Relaxed structures: P63/mmc NiSb(0001) on I4/mmm BaO2(110)

8 cells of NiSb(0001) on 6 of BaO2(110), with [1-100] along [001]; the film is strained by +2.7% and +0.5% in the plane and −1.3% along its normal. The learned potential PET-MAD placed the film on the substrate, for up to three pairs of terminations. DFT then relaxed up to 6 Å on each side of the interface, with the rest of the substrate held and the rest of the film rigid, and the same atoms of each slab alone.

The interface (42 Ba, 40 Ni, 84 O and 40 Sb atoms), relaxed in r2SCAN+rVV10:
206
Lattice="-5.3543 4.2127 0 -9.9437 -12.6382 0 0 0 43.2" pbc="T T F"
O -12.035 -10.99 6.725
O -8.866 -10.077 6.727
Ba -10.963 -8.429 6.718
O -13.055 -6.778 6.725
O -8.721 -6.778 6.725
O -9.886 -5.864 6.727
O -5.551 -5.864 6.727
Ba -11.983 -4.216 6.718
Ba -7.648 -4.216 6.718
O -9.741 -2.565 6.725
O -5.406 -2.565 6.725
O -6.571 -1.651 6.727
O -2.237 -1.651 6.727
Ba -8.668 -0.003 6.718
Ba -4.334 -0.004 6.718
O -6.426 1.648 6.725
O -3.257 2.562 6.727
Ba -5.354 4.209 6.718
O -10.38 -8.884 9.329
O -11.547 -7.967 9.335
O -7.212 -7.967 9.335
O -11.399 -4.671 9.329
O -7.065 -4.671 9.329
O -8.232 -3.755 9.335
O -3.898 -3.755 9.335
O -8.085 -0.458 9.329
O -3.75 -0.458 9.329
O -4.918 0.458 9.335
O -0.583 0.458 9.335
O -4.77 3.755 9.329
Ba -13.641 -6.323 9.362
Ba -9.307 -6.323 9.362
Ba -10.327 -2.11 9.362
Ba -5.992 -2.11 9.362
Ba -7.012 2.102 9.362
Ba -2.678 2.102 9.362
O -8.872 -10.071 12.046
Ba -10.964 -8.425 12.046
Ba -6.629 -8.425 12.046
O -13.055 -6.78 12.046
O -8.721 -6.78 12.046
O -9.892 -5.859 12.046
O -5.557 -5.859 12.046
Ba -7.649 -4.213 12.046
Ba -3.315 -4.213 12.046
O -9.741 -2.567 12.046
O -5.406 -2.567 12.046
O -6.577 -1.646 12.046
O -2.243 -1.646 12.046
Ba -4.334 0 12.046
Ba 0 0 12.046
O -6.426 1.646 12.046
O -2.092 1.646 12.046
O -3.263 2.567 12.046
Ba -8.286 -10.532 14.726
O -10.378 -8.886 14.726
O -11.549 -7.965 14.726
O -7.215 -7.965 14.726
Ba -9.306 -6.319 14.726
Ba -4.972 -6.319 14.726
O -11.398 -4.673 14.726
O -7.064 -4.673 14.726
O -8.235 -3.752 14.726
O -3.9 -3.752 14.726
Ba -5.992 -2.106 14.726
Ba -1.657 -2.106 14.726
O -8.083 -0.461 14.726
O -3.749 -0.461 14.726
O -4.92 0.461 14.726
O -0.586 0.461 14.726
Ba -2.677 2.106 14.726
O -4.769 3.752 14.726
O -8.872 -10.071 17.406
Ba -10.964 -8.425 17.406
Ba -6.629 -8.425 17.406
O -13.055 -6.78 17.406
O -8.721 -6.78 17.406
O -9.892 -5.859 17.406
O -5.557 -5.859 17.406
Ba -7.649 -4.213 17.406
Ba -3.315 -4.213 17.406
O -9.741 -2.567 17.406
O -5.406 -2.567 17.406
O -6.577 -1.646 17.406
O -2.243 -1.646 17.406
Ba -4.334 0 17.406
Ba 0 0 17.406
O -6.426 1.646 17.406
O -2.092 1.646 17.406
O -3.263 2.567 17.406
O -10.372 -8.901 20.027
Ba -9.27 -6.348 20.037
O -7.048 -4.676 20.028
O -10.516 -12.14 20.127
O -11.534 -7.988 20.075
Ba -13.618 -6.332 20.09
O -11.363 -4.7 20.085
O -8.208 -3.761 20.076
O -3.933 -3.773 20.127
Ba -10.309 -2.125 20.091
Ba -5.998 -2.074 20.072
Ba -1.686 -2.085 20.081
O -3.78 -0.437 20.121
O -4.942 0.478 20.124
Ba -2.71 2.104 20.072
O -14.707 -8.839 20.152
O -7.169 -8.001 20.152
O -8.128 -0.477 20.152
O -9.244 -6.372 22.548
O -5.616 -2.181 22.645
O -2.522 1.755 22.644
O -6.644 1.813 22.679
Ba -10.863 -8.576 22.821
Ba -7.481 -4.277 22.821
Ba -3.374 -4.016 22.947
Ba -0.207 0.006 22.946
Ba -11.664 -4.467 22.957
Ba -4.522 0.144 23.005
O -2.366 -1.552 23.323
O -8.328 -7.104 23.442
O -6.711 -1.509 23.422
O -3.431 2.66 23.424
O -9.581 -10.419 23.716
O -12.14 -6.719 23.7
O -5.39 -5.099 23.711
O -9.588 -3.481 23.702
Ni -2.487 -1.461 25.249
Ni -8.253 -7.157 25.283
Ni -6.564 -1.077 25.278
Ni -3.819 2.412 25.279
Ni -10.015 -10.604 25.413
Ni -11.804 -6.869 25.413
Ni -5.315 -4.636 25.41
Ni -9.366 -3.775 25.415
Sb -6.042 1.335 26.223
Sb -4.678 -2.311 26.304
Sb -2.18 0.866 26.306
Sb -10.022 -8.364 26.504
Sb -13.77 -7.981 26.461
Sb -7.494 -5.155 26.503
Sb -11.42 -4.665 26.534
Sb -8.748 -1.602 26.461
Ni -7.832 -7.488 27.735
Ni -2.642 -1.341 27.701
Ni -6.564 -0.776 27.72
Ni -4.114 2.339 27.72
Ni -10.215 -10.758 27.816
Ni -11.722 -7.009 27.84
Ni -5.215 -4.404 27.814
Ni -9.212 -3.821 27.841
Sb -4.491 0.114 28.948
Sb -8.124 -9.803 29.008
Sb -12.013 -9.334 29.008
Sb -5.651 -6.66 29.008
Sb -9.567 -6.124 29.017
Sb -3.057 -3.549 28.968
Sb -7.021 -2.991 29.007
Sb -0.594 -0.418 28.968
Ni -10.213 -10.731 30.264
Ni -7.727 -7.571 30.264
Ni -11.647 -7.045 30.264
Ni -5.241 -4.412 30.264
Ni -9.161 -3.885 30.264
Ni -2.755 -1.252 30.264
Ni -6.675 -0.726 30.264
Ni -4.189 2.434 30.264
Sb -9.851 -8.457 31.523
Sb -13.771 -7.931 31.523
Sb -7.365 -5.298 31.523
Sb -11.286 -4.771 31.523
Sb -4.88 -2.138 31.523
Sb -8.8 -1.612 31.523
Sb -2.394 1.021 31.523
Sb -6.314 1.548 31.523
Ni -10.216 -10.731 32.748
Ni -7.73 -7.571 32.748
Ni -11.65 -7.045 32.748
Ni -5.244 -4.412 32.748
Ni -9.164 -3.885 32.748
Ni -2.758 -1.252 32.748
Ni -6.678 -0.726 32.748
Ni -4.192 2.434 32.748
Sb -8.087 -9.843 34.093
Sb -12.007 -9.316 34.093
Sb -5.601 -6.683 34.093
Sb -9.521 -6.157 34.093
Sb -3.115 -3.524 34.093
Sb -7.035 -2.997 34.093
Sb -0.629 -0.364 34.093
Sb -4.549 0.162 34.093
Ni -10.205 -10.734 35.263
Ni -7.719 -7.574 35.263
Ni -11.639 -7.048 35.263
Ni -5.233 -4.415 35.263
Ni -9.153 -3.888 35.263
Ni -2.747 -1.255 35.263
Ni -6.667 -0.728 35.263
Ni -4.181 2.431 35.263
Sb -9.843 -8.464 36.442
Sb -13.763 -7.937 36.442
Sb -7.357 -5.304 36.442
Sb -11.277 -4.777 36.442
Sb -4.871 -2.145 36.442
Sb -8.791 -1.618 36.442
Sb -2.385 1.015 36.442
Sb -6.305 1.542 36.442

The strained slab of P63/mmc NiSb(0001) alone (40 Ni and 40 Sb atoms), relaxed in r2SCAN+rVV10:
80
Lattice="-5.3543 4.2127 0 -9.9437 -12.6382 0 0 0 25.6" pbc="T T F"
Ni -10.233 -10.721 7.245
Ni -7.745 -7.562 7.245
Ni -11.666 -7.036 7.245
Ni -5.26 -4.403 7.245
Ni -9.181 -3.875 7.245
Ni -2.774 -1.244 7.245
Ni -6.694 -0.715 7.245
Ni -4.207 2.443 7.245
Sb -9.861 -8.456 8.162
Sb -13.781 -7.929 8.162
Sb -7.375 -5.296 8.162
Sb -11.295 -4.77 8.162
Sb -4.89 -2.137 8.161
Sb -8.808 -1.61 8.162
Sb -2.403 1.022 8.162
Sb -6.322 1.55 8.162
Ni -10.207 -10.741 9.672
Ni -7.722 -7.581 9.672
Ni -11.642 -7.054 9.671
Ni -5.236 -4.421 9.671
Ni -9.156 -3.895 9.672
Ni -2.75 -1.261 9.671
Ni -6.671 -0.736 9.672
Ni -4.185 2.424 9.671
Sb -8.09 -9.85 10.828
Sb -12.01 -9.323 10.827
Sb -5.604 -6.69 10.827
Sb -9.524 -6.163 10.827
Sb -3.118 -3.53 10.827
Sb -7.038 -3.004 10.828
Sb -0.632 -0.371 10.828
Sb -4.552 0.156 10.827
Ni -10.222 -10.729 12.131
Ni -7.736 -7.57 12.131
Ni -11.656 -7.043 12.131
Ni -5.25 -4.41 12.131
Ni -9.17 -3.884 12.131
Ni -2.764 -1.251 12.131
Ni -6.684 -0.724 12.131
Ni -4.198 2.435 12.131
Sb -9.861 -8.456 13.39
Sb -13.781 -7.929 13.39
Sb -7.375 -5.296 13.39
Sb -11.295 -4.77 13.39
Sb -4.889 -2.137 13.39
Sb -8.809 -1.61 13.39
Sb -2.403 1.023 13.39
Sb -6.323 1.55 13.39
Ni -10.226 -10.729 14.616
Ni -7.74 -7.57 14.616
Ni -11.66 -7.043 14.616
Ni -5.254 -4.41 14.616
Ni -9.174 -3.884 14.616
Ni -2.768 -1.251 14.616
Ni -6.688 -0.724 14.616
Ni -4.202 2.435 14.616
Sb -8.097 -9.841 15.96
Sb -12.017 -9.315 15.96
Sb -5.611 -6.682 15.96
Sb -9.531 -6.155 15.96
Sb -3.125 -3.522 15.96
Sb -7.045 -2.995 15.96
Sb -0.639 -0.363 15.96
Sb -4.559 0.164 15.96
Ni -10.215 -10.732 17.13
Ni -7.729 -7.573 17.13
Ni -11.649 -7.046 17.13
Ni -5.243 -4.413 17.13
Ni -9.163 -3.886 17.13
Ni -2.757 -1.254 17.13
Ni -6.677 -0.727 17.13
Ni -4.191 2.433 17.13
Sb -9.853 -8.462 18.31
Sb -13.773 -7.936 18.31
Sb -7.367 -5.303 18.31
Sb -11.287 -4.776 18.31
Sb -4.881 -2.143 18.31
Sb -8.801 -1.616 18.31
Sb -2.395 1.017 18.31
Sb -6.315 1.543 18.31

The interface (42 Ba, 40 Ni, 84 O and 40 Sb atoms), relaxed in r2SCAN+rVV10:
206
Lattice="-5.3543 4.2127 0 -9.9437 -12.6382 0 0 0 44.8" pbc="T T F"
O -12.035 -10.99 7.29
O -8.866 -10.077 7.292
Ba -10.963 -8.429 7.283
O -13.055 -6.778 7.29
O -8.721 -6.778 7.29
O -9.886 -5.864 7.292
O -5.551 -5.864 7.292
Ba -11.983 -4.216 7.283
Ba -7.648 -4.216 7.283
O -9.741 -2.565 7.29
O -5.406 -2.565 7.29
O -6.571 -1.651 7.292
O -2.237 -1.651 7.292
Ba -8.668 -0.003 7.283
Ba -4.334 -0.004 7.283
O -6.426 1.648 7.29
O -3.257 2.562 7.292
Ba -5.354 4.209 7.283
O -10.38 -8.884 9.894
O -11.547 -7.967 9.899
O -7.212 -7.967 9.899
Ba -13.641 -6.323 9.927
Ba -9.307 -6.323 9.927
O -11.399 -4.671 9.894
O -7.065 -4.671 9.894
O -8.232 -3.755 9.899
O -3.898 -3.755 9.899
Ba -10.327 -2.11 9.927
Ba -5.992 -2.11 9.927
O -8.085 -0.458 9.894
O -3.75 -0.458 9.894
O -4.918 0.458 9.899
O -0.583 0.458 9.899
Ba -7.012 2.102 9.927
Ba -2.678 2.102 9.927
O -4.77 3.755 9.894
O -8.872 -10.071 12.611
Ba -10.964 -8.425 12.611
Ba -6.629 -8.425 12.611
O -13.055 -6.78 12.611
O -8.721 -6.78 12.611
O -9.892 -5.859 12.611
O -5.557 -5.859 12.611
Ba -7.649 -4.213 12.611
Ba -3.315 -4.213 12.611
O -9.741 -2.567 12.611
O -5.406 -2.567 12.611
O -6.577 -1.646 12.611
O -2.243 -1.646 12.611
Ba -4.334 0 12.611
Ba 0 0 12.611
O -6.426 1.646 12.611
O -2.092 1.646 12.611
O -3.263 2.567 12.611
Ba -8.286 -10.532 15.291
O -10.378 -8.886 15.291
O -11.549 -7.965 15.291
O -7.215 -7.965 15.291
Ba -9.306 -6.319 15.291
Ba -4.972 -6.319 15.291
O -11.398 -4.673 15.291
O -7.064 -4.673 15.291
O -8.235 -3.752 15.291
O -3.9 -3.752 15.291
Ba -5.992 -2.106 15.291
Ba -1.657 -2.106 15.291
O -8.083 -0.461 15.291
O -3.749 -0.461 15.291
O -4.92 0.461 15.291
O -0.586 0.461 15.291
Ba -2.677 2.106 15.291
O -4.769 3.752 15.291
O -8.872 -10.071 17.971
Ba -10.964 -8.425 17.971
Ba -6.629 -8.425 17.971
O -13.055 -6.78 17.971
O -8.721 -6.78 17.971
O -9.892 -5.859 17.971
O -5.557 -5.859 17.971
Ba -7.649 -4.213 17.971
Ba -3.315 -4.213 17.971
O -9.741 -2.567 17.971
O -5.406 -2.567 17.971
O -6.577 -1.646 17.971
O -2.243 -1.646 17.971
Ba -4.334 0 17.971
Ba 0 0 17.971
O -6.426 1.646 17.971
O -2.092 1.646 17.971
O -3.263 2.567 17.971
Ba -12.611 -10.532 20.65
Ba -8.285 -10.522 20.649
Ba -9.314 -6.308 20.645
Ba -4.981 -6.315 20.65
Ba -5.991 -2.109 20.649
Ba -7.001 2.1 20.65
O -14.71 -8.88 20.663
O -10.386 -8.87 20.672
O -11.553 -7.965 20.66
O -7.223 -7.955 20.66
O -11.415 -4.654 20.677
O -7.08 -4.661 20.675
O -8.236 -3.74 20.658
O -3.891 -3.749 20.664
O -8.09 -0.458 20.666
O -3.746 -0.46 20.661
O -4.906 0.455 20.671
O -0.578 0.453 20.667
O -8.889 -10.075 23.241
O -9.91 -5.833 23.212
O -5.561 -5.829 23.239
O -6.558 -1.629 23.247
O -12.034 -10.962 23.289
Ba -15.275 -8.425 23.324
Ba -10.983 -8.391 23.333
Ba -6.684 -8.375 23.345
O -13.069 -6.729 23.292
O -8.762 -6.733 23.3
Ba -7.694 -4.179 23.338
Ba -3.32 -4.216 23.328
O -5.439 -2.565 23.288
O -9.791 -2.547 23.297
O -2.219 -1.652 23.259
Ba -4.307 -0.02 23.324
O -6.434 1.652 23.293
O -3.258 2.55 23.253
Sb -9.025 -8.913 26.509
Sb -12.983 -8.366 26.52
Sb -6.53 -5.769 26.506
Sb -10.441 -5.249 26.508
Sb -4.105 -2.543 26.526
Sb -7.992 -2.053 26.513
Sb -1.642 0.612 26.533
Sb -5.566 1.155 26.536
Ni -9.418 -11.168 27.737
Ni -6.901 -8.031 27.729
Ni -10.836 -7.501 27.74
Ni -4.435 -4.849 27.731
Ni -8.339 -4.339 27.727
Ni -5.887 -1.15 27.748
Ni -1.976 -1.672 27.766
Ni -3.408 2.009 27.758
Sb -11.215 -9.757 28.89
Sb -8.707 -6.608 28.874
Sb -12.639 -6.078 28.879
Sb -6.234 -3.434 28.881
Sb -10.143 -2.915 28.873
Sb -3.77 -0.262 28.9
Sb -7.683 0.259 28.893
Sb -5.2 3.423 28.897
Ni -9.418 -11.154 30.285
Ni -6.935 -8 30.284
Ni -10.853 -7.47 30.286
Ni -4.455 -4.847 30.283
Ni -8.373 -4.317 30.283
Ni -1.971 -1.679 30.292
Ni -5.892 -1.159 30.287
Ni -3.4 2.011 30.29
Sb -9.061 -8.888 31.506
Sb -12.981 -8.361 31.506
Sb -6.575 -5.728 31.506
Sb -10.495 -5.202 31.506
Sb -4.089 -2.569 31.506
Sb -8.009 -2.042 31.506
Sb -1.603 0.591 31.506
Sb -5.523 1.118 31.506
Ni -9.422 -11.162 32.765
Ni -6.936 -8.003 32.765
Ni -10.856 -7.476 32.765
Ni -4.45 -4.843 32.765
Ni -8.37 -4.316 32.765
Ni -1.964 -1.684 32.765
Ni -5.885 -1.157 32.765
Ni -3.399 2.003 32.765
Sb -11.218 -9.746 34.032
Sb -8.732 -6.586 34.032
Sb -12.652 -6.06 34.032
Sb -6.246 -3.427 34.032
Sb -10.166 -2.9 34.032
Sb -3.76 -0.267 34.032
Sb -7.68 0.26 34.032
Sb -5.195 3.419 34.032
Ni -9.416 -11.162 35.23
Ni -6.93 -8.002 35.23
Ni -10.85 -7.476 35.23
Ni -4.444 -4.843 35.23
Ni -8.364 -4.316 35.23
Ni -1.958 -1.683 35.23
Ni -5.878 -1.157 35.23
Ni -3.393 2.003 35.23
Sb -9.065 -8.89 36.699
Sb -12.985 -8.364 36.699
Sb -6.579 -5.731 36.699
Sb -10.499 -5.204 36.699
Sb -4.093 -2.571 36.699
Sb -8.013 -2.044 36.699
Sb -1.607 0.589 36.699
Sb -5.527 1.115 36.699
Ni -9.434 -11.16 37.606
Ni -6.948 -8 37.606
Ni -10.868 -7.474 37.606
Ni -4.462 -4.841 37.606
Ni -8.382 -4.314 37.606
Ni -1.976 -1.681 37.606
Ni -5.896 -1.155 37.606
Ni -3.41 2.005 37.606

The strained slab of P63/mmc NiSb(0001) alone (40 Ni and 40 Sb atoms), relaxed in r2SCAN+rVV10:
80
Lattice="-5.3543 4.2127 0 -9.9437 -12.6382 0 0 0 25.6" pbc="T T F"
Sb -9.057 -8.889 7.193
Sb -12.977 -8.363 7.193
Sb -6.571 -5.73 7.193
Sb -10.491 -5.203 7.193
Sb -4.085 -2.57 7.193
Sb -8.005 -2.043 7.193
Sb -1.599 0.59 7.193
Sb -5.519 1.116 7.193
Ni -9.413 -11.167 8.456
Ni -6.927 -8.007 8.456
Ni -10.847 -7.481 8.456
Ni -4.441 -4.848 8.456
Ni -8.361 -4.321 8.456
Ni -1.955 -1.688 8.456
Ni -5.875 -1.161 8.456
Ni -3.389 1.998 8.456
Sb -11.212 -9.751 9.567
Sb -8.726 -6.591 9.567
Sb -12.646 -6.064 9.567
Sb -6.24 -3.432 9.567
Sb -10.161 -2.905 9.567
Sb -3.755 -0.272 9.567
Sb -7.675 0.255 9.567
Sb -5.189 3.414 9.567
Ni -9.425 -11.157 10.994
Ni -6.939 -7.998 10.994
Ni -10.859 -7.471 10.994
Ni -4.453 -4.838 10.994
Ni -8.373 -4.312 10.994
Ni -1.967 -1.679 10.994
Ni -5.887 -1.152 10.994
Ni -3.401 2.008 10.994
Sb -9.06 -8.886 12.21
Sb -12.981 -8.36 12.21
Sb -6.574 -5.727 12.21
Sb -10.495 -5.2 12.21
Sb -4.089 -2.567 12.21
Sb -8.009 -2.041 12.21
Sb -1.603 0.592 12.21
Sb -5.523 1.119 12.21
Ni -9.422 -11.161 13.468
Ni -6.936 -8.001 13.468
Ni -10.856 -7.475 13.468
Ni -4.45 -4.842 13.468
Ni -8.37 -4.315 13.468
Ni -1.964 -1.682 13.468
Ni -5.884 -1.156 13.468
Ni -3.398 2.004 13.468
Sb -11.218 -9.744 14.735
Sb -8.732 -6.585 14.735
Sb -12.652 -6.058 14.735
Sb -6.246 -3.425 14.735
Sb -10.166 -2.899 14.735
Sb -3.76 -0.266 14.735
Sb -7.68 0.261 14.735
Sb -5.194 3.42 14.735
Ni -9.416 -11.161 15.933
Ni -6.93 -8.001 15.933
Ni -10.85 -7.474 15.933
Ni -4.444 -4.841 15.933
Ni -8.364 -4.315 15.933
Ni -1.958 -1.682 15.933
Ni -5.878 -1.155 15.933
Ni -3.392 2.004 15.933
Sb -9.065 -8.889 17.402
Sb -12.985 -8.362 17.402
Sb -6.579 -5.729 17.402
Sb -10.499 -5.203 17.402
Sb -4.093 -2.57 17.402
Sb -8.013 -2.043 17.402
Sb -1.607 0.59 17.402
Sb -5.527 1.117 17.402
Ni -9.433 -11.158 18.309
Ni -6.947 -7.999 18.309
Ni -10.867 -7.472 18.309
Ni -4.461 -4.839 18.309
Ni -8.382 -4.313 18.309
Ni -1.976 -1.68 18.309
Ni -5.896 -1.153 18.309
Ni -3.41 2.007 18.309
